Relaxed crystal structures

YAuAl2 (Cmcm), relaxed in r2SCAN:
{"group": "Cmcm", "cell": {"a": 4.412, "b": 10.305, "c": 6.796}, "sites": [["Y", "4c", 0, 0.0777, 0.25], ["Au", "4c", 0, 0.7907, 0.25], ["Al", "8f", 0, 0.3707, 0.0529]]}

Ba2IrAu (P21/m), relaxed in r2SCAN:
{"group": "P2_1/m", "cell": {"a": 6.341, "b": 4.643, "c": 8.856, "beta": 92.25}, "sites": [["Ba", "2e", 0.1173, 0.25, 0.1738], ["Ba", "2e", 0.3831, 0.25, 0.6849], ["Ir", "2e", 0.5556, 0.25, 0.0178], ["Au", "2e", 0.8741, 0.25, 0.5424]]}

Ba2IrAu (P-3m1), relaxed in r2SCAN:
{"group": "P-3m1", "cell": {"a": 5.164, "c": 5.412}, "sites": [["Ir", "1a", 0, 0, 0], ["Au", "1b", 0, 0, 0.5], ["Ba", "2d", "1/3", "2/3", 0.221]]}

ZrRh2Au (Fm-3m), relaxed in r2SCAN:
{"group": "Fm-3m", "cell": {"a": 6.396}, "sites": [["Zr", "4a", 0, 0, 0], ["Au", "4b", 0.5, 0.5, 0.5], ["Rh", "8c", 0.25, 0.25, 0.25]]}

ZrRu2Au (P4/mmm), relaxed in r2SCAN:
{"group": "P4/mmm", "cell": {"a": 4.05, "c": 3.881}, "sites": [["Zr", "1a", 0, 0, 0], ["Ru", "2e", 0, 0.5, 0.5], ["Au", "1c", 0.5, 0.5, 0]]}

ZrRh2Au (P4/mmm), relaxed in PBEsol:
{"group": "P4/mmm", "cell": {"a": 4.06, "c": 3.795}, "sites": [["Zr", "1a", 0, 0, 0], ["Rh", "2e", 0, 0.5, 0.5], ["Au", "1c", 0.5, 0.5, 0]]}
